Relaxed surfaces of Nb3TiS6 (Pm)

Miller indices refer to the conventional cell with roughly a = 6.2 Å, b = 3.3 Å, c = 8.9 Å, beta = 103.0°. A slab's termination, or an adsorbate's site, needn't be the most stable one. Unless it was free, the lattice is the bulk crystal's, which may come from another functional.

A (10-1) slab (12 Nb, 24 S and 4 Ti atoms), relaxed in r2SCAN+rVV10 with the first 16 atoms held:
40
Lattice="6.7194 0 0 0 9.6928 0 0 0 23.6386" pbc="T T F"
Nb 0 0.892 10.168
Nb 3.36 0.892 10.168
S 1.68 2.657 10.304
S 5.04 2.657 10.304
S 0 5.641 10.572
S 3.36 5.641 10.572
S 1.68 8.677 10.756
S 5.04 8.677 10.756
S 0 0.989 12.883
S 3.36 0.989 12.883
S 1.68 4.14 13.145
S 5.04 4.14 13.145
S 0 7.013 13.379
S 3.36 7.013 13.379
Nb 1.68 8.778 13.498
Nb 5.04 8.778 13.498
S 0 3.655 7.42
S 3.36 3.655 7.42
S 1.68 6.836 7.604
S 5.04 6.836 7.604
S 0 0.063 7.821
S 3.36 0.063 7.821
Nb 1.68 1.831 8.081
Nb 5.04 1.831 8.081
Nb 1.68 4.852 8.973
Nb 5.04 4.852 8.973
Ti 0 7.533 9.156
Ti 3.36 7.533 9.156
Nb 1.68 2.145 14.511
Nb 5.04 2.145 14.511
Ti 0 4.826 14.694
Ti 3.36 4.826 14.694
Nb 0 7.828 15.594
Nb 3.36 7.828 15.594
S 1.68 9.604 15.851
S 5.04 9.604 15.851
S 0 2.945 16.121
S 3.36 2.945 16.121
S 1.68 6.011 16.212
S 5.04 6.011 16.212

A (10-1) slab (12 Nb, 24 S and 4 Ti atoms), relaxed in r2SCAN with the first 16 atoms held:
40
Lattice="6.7558 0 0 0 9.7245 0 0 0 23.6861" pbc="T T F"
Nb 0 0.897 10.174
Nb 3.378 0.897 10.174
S 1.689 2.657 10.307
S 5.067 2.657 10.307
S 0 5.656 10.569
S 3.378 5.656 10.569
S 1.689 8.714 10.766
S 5.067 8.714 10.766
S 0 0.985 12.92
S 3.378 0.985 12.92
S 1.689 4.156 13.201
S 5.067 4.156 13.201
S 0 7.047 13.423
S 3.378 7.047 13.423
Nb 1.689 8.807 13.54
Nb 5.067 8.807 13.54
S 0 3.66 7.429
S 3.378 3.66 7.429
S 1.689 6.858 7.617
S 5.067 6.858 7.617
S 0 0.069 7.829
S 3.378 0.069 7.829
Nb 1.689 1.833 8.086
Nb 5.067 1.833 8.086
Nb 1.689 4.862 8.975
Nb 5.067 4.862 8.975
Ti 0 7.557 9.165
Ti 3.378 7.557 9.165
Nb 1.689 2.147 14.552
Nb 5.067 2.147 14.552
Ti 0 4.844 14.744
Ti 3.378 4.844 14.744
Nb 0 7.86 15.637
Nb 3.378 7.86 15.637
S 1.689 9.631 15.892
S 5.067 9.631 15.892
S 0 2.955 16.157
S 3.378 2.955 16.157
S 1.689 6.041 16.253
S 5.067 6.041 16.253

A (10-1) slab (12 Nb, 24 S and 4 Ti atoms), relaxed in r2SCAN with the first 20 atoms held:
40
Lattice="6.7558 0 0 0 9.7245 0 0 0 23.6861" pbc="T T F"
S 0 3.66 6.179
S 3.378 3.66 6.179
S 1.689 6.858 6.367
S 5.067 6.858 6.367
S 0 0.069 6.579
S 3.378 0.069 6.579
Nb 1.689 1.833 6.836
Nb 5.067 1.833 6.836
Nb 1.689 4.862 7.725
Nb 5.067 4.862 7.725
Ti 0 7.557 7.915
Ti 3.378 7.557 7.915
Nb 0 0.897 8.924
Nb 3.378 0.897 8.924
S 1.689 2.657 9.057
S 5.067 2.657 9.057
S 0 5.656 9.319
S 3.378 5.656 9.319
S 1.689 8.714 9.516
S 5.067 8.714 9.516
S 0 0.988 11.704
S 3.378 0.988 11.704
S 1.689 4.088 11.98
S 5.067 4.088 11.98
S 0 7.028 12.072
S 3.378 7.028 12.072
Nb 1.689 8.804 12.251
Nb 5.067 8.804 12.251
Nb 1.689 2.11 13.352
Nb 5.067 2.11 13.352
Ti 0 4.808 13.492
Ti 3.378 4.808 13.492
Nb 0 7.818 14.32
Nb 3.378 7.818 14.32
S 1.689 9.577 14.628
S 5.067 9.577 14.628
S 0 2.942 14.945
S 3.378 2.942 14.945
S 1.689 6.019 14.963
S 5.067 6.019 14.963

A (10-1) slab (12 Nb, 24 S and 4 Ti atoms), relaxed in r2SCAN with the first 20 atoms held:
40
Lattice="6.7558 0 0 0 9.7245 0 0 0 23.6861" pbc="T T F"
S 1.689 6.041 6.183
S 5.067 6.041 6.183
S 0 2.955 6.279
S 3.378 2.955 6.279
S 1.689 9.631 6.544
S 5.067 9.631 6.544
Nb 0 7.86 6.799
Nb 3.378 7.86 6.799
Ti 0 4.844 7.692
Ti 3.378 4.844 7.692
Nb 1.689 2.147 7.884
Nb 5.067 2.147 7.884
Nb 1.689 8.807 8.896
Nb 5.067 8.807 8.896
S 0 7.047 9.013
S 3.378 7.047 9.013
S 1.689 4.156 9.235
S 5.067 4.156 9.235
S 0 0.985 9.516
S 3.378 0.985 9.516
S 1.689 8.716 11.703
S 5.067 8.716 11.703
S 0 5.714 11.894
S 3.378 5.714 11.894
S 1.689 2.689 12.033
S 5.067 2.689 12.033
Nb 0 0.907 12.232
Nb 3.378 0.907 12.232
Ti 0 7.592 13.314
Ti 3.378 7.592 13.314
Nb 1.689 4.89 13.455
Nb 5.067 4.89 13.455
Nb 1.689 1.873 14.288
Nb 5.067 1.873 14.288
S 0 0.116 14.593
S 3.378 0.116 14.593
S 1.689 6.867 14.85
S 5.067 6.867 14.85
S 0 3.678 14.976
S 3.378 3.678 14.976

A (10-1) slab with H added as an adsorbate (1 H, 12 Nb, 24 S and 4 Ti atoms, net moment 0.5 μB), relaxed in r2SCAN with the first 20 atoms held:
41
Lattice="6.7558 0 0 0 9.7245 0 0 0 23.6861" pbc="T T F"
S 0 3.66 6.179
S 3.378 3.66 6.179
S 1.689 6.858 6.367
S 5.067 6.858 6.367
S 0 0.069 6.579
S 3.378 0.069 6.579
Nb 1.689 1.833 6.836
Nb 5.067 1.833 6.836
Nb 1.689 4.862 7.725
Nb 5.067 4.862 7.725
Ti 0 7.557 7.915
Ti 3.378 7.557 7.915
Nb 0 0.897 8.924
Nb 3.378 0.897 8.924
S 1.689 2.657 9.057
S 5.067 2.657 9.057
S 0 5.656 9.319
S 3.378 5.656 9.319
S 1.689 8.714 9.516
S 5.067 8.714 9.516
S 0.001 0.988 11.658
S 3.378 1.008 11.719
S 1.691 4.092 11.996
S 5.066 4.092 11.995
S 0.001 7.026 12.067
S 3.379 7.039 12.075
Nb 1.686 8.809 12.256
Nb 5.071 8.809 12.256
Nb 1.508 2.09 13.355
Nb 5.249 2.091 13.355
Ti 0 4.814 13.494
Ti 3.378 4.818 13.497
Nb 0 7.829 14.315
Nb 3.378 7.84 14.32
S 1.679 9.588 14.637
S 5.077 9.589 14.637
S 3.379 2.903 14.859
S 0.001 3.008 14.996
S 1.697 6.029 14.973
S 5.059 6.029 14.973
H 0.001 2.941 16.358

A (10-1) slab with H added as an adsorbate (1 H, 12 Nb, 24 S and 4 Ti atoms), relaxed in r2SCAN with the first 20 atoms held:
41
Lattice="6.7558 0 0 0 9.7245 0 0 0 23.6861" pbc="T T F"
S 0 3.66 6.179
S 3.378 3.66 6.179
S 1.689 6.858 6.367
S 5.067 6.858 6.367
S 0 0.069 6.579
S 3.378 0.069 6.579
Nb 1.689 1.833 6.836
Nb 5.067 1.833 6.836
Nb 1.689 4.862 7.725
Nb 5.067 4.862 7.725
Ti 0 7.557 7.915
Ti 3.378 7.557 7.915
Nb 0 0.897 8.924
Nb 3.378 0.897 8.924
S 1.689 2.657 9.057
S 5.067 2.657 9.057
S 0 5.656 9.319
S 3.378 5.656 9.319
S 1.689 8.714 9.516
S 5.067 8.714 9.516
S 0.002 1.004 11.729
S 3.379 0.978 11.665
S 1.674 4.092 11.97
S 5.073 4.088 12.018
S 0.001 7.038 12.07
S 3.378 7.022 12.062
Nb 1.692 8.814 12.251
Nb 5.068 8.808 12.251
Nb 1.894 2.118 13.391
Nb 4.832 2.106 13.369
Ti 0.029 4.793 13.517
Ti 3.341 4.755 13.498
Nb 3.386 7.797 14.314
Nb 6.754 7.833 14.317
S 1.715 9.569 14.638
S 5.049 9.578 14.634
S 6.732 2.895 14.864
S 1.676 6.023 14.974
S 5.08 6.036 14.975
S 3.514 3.06 15.153
H 2.195 2.355 15.251

A (10-1) slab with H added as an adsorbate (1 H, 12 Nb, 24 S and 4 Ti atoms, net moment 0.2 μB), relaxed in r2SCAN with the first 20 atoms held:
41
Lattice="6.7558 0 0 0 9.7245 0 0 0 23.6861" pbc="T T F"
S 1.689 6.041 6.183
S 5.067 6.041 6.183
S 0 2.955 6.279
S 3.378 2.955 6.279
S 1.689 9.631 6.544
S 5.067 9.631 6.544
Nb 0 7.86 6.799
Nb 3.378 7.86 6.799
Ti 0 4.844 7.692
Ti 3.378 4.844 7.692
Nb 1.689 2.147 7.884
Nb 5.067 2.147 7.884
Nb 1.689 8.807 8.896
Nb 5.067 8.807 8.896
S 0 7.047 9.013
S 3.378 7.047 9.013
S 1.689 4.156 9.235
S 5.067 4.156 9.235
S 0 0.985 9.516
S 3.378 0.985 9.516
S 1.689 8.716 11.701
S 5.067 8.715 11.701
S 0.015 5.711 11.903
S 3.363 5.711 11.903
S 1.689 2.683 12.029
S 5.067 2.704 12.055
Nb 0 0.903 12.232
Nb 3.378 0.903 12.232
Ti 3.403 7.574 13.312
Ti 6.731 7.574 13.312
Nb 1.689 4.858 13.478
Nb 5.067 4.917 13.501
Nb 1.689 1.856 14.283
Nb 5.067 1.852 14.301
S 0.003 0.102 14.597
S 3.375 0.102 14.597
S 1.689 6.859 14.836
S 5.067 7.034 14.916
S 0.004 3.637 14.994
S 3.374 3.637 14.994
H 5.067 5.431 15.242

A (10-1) slab (12 Nb, 24 S and 4 Ti atoms), relaxed in r2SCAN with the first 20 atoms held:
40
Lattice="6.7558 0 0 0 9.7245 0 0 0 23.6861" pbc="T T F"
S 0 3.66 6.179
S 3.378 3.66 6.179
S 1.689 6.858 6.367
S 5.067 6.858 6.367
S 0 0.069 6.579
S 3.378 0.069 6.579
Nb 1.689 1.833 6.836
Nb 5.067 1.833 6.836
Nb 1.689 4.862 7.725
Nb 5.067 4.862 7.725
Ti 0 7.557 7.915
Ti 3.378 7.557 7.915
Nb 0 0.897 8.924
Nb 3.378 0.897 8.924
S 1.689 2.657 9.057
S 5.067 2.657 9.057
S 0 5.656 9.319
S 3.378 5.656 9.319
S 1.689 8.714 9.516
S 5.067 8.714 9.516
S 0.001 0.992 11.64
S 3.378 1.016 11.712
S 1.701 4.132 12.027
S 5.056 4.133 12.026
S 0.001 7.055 12.075
S 3.379 7.061 12.089
Nb 1.7 8.839 12.242
Nb 5.057 8.838 12.242
Nb 1.45 2.133 13.349
Nb 5.307 2.134 13.348
Ti 0 4.87 13.505
Ti 3.378 4.822 13.561
Nb 0 7.853 14.322
Nb 3.378 7.887 14.326
S 1.668 9.631 14.617
S 5.089 9.631 14.617
S 3.379 2.908 14.845
S 1.701 6.077 14.986
S 5.055 6.077 14.986
S 0.001 3.081 15.057
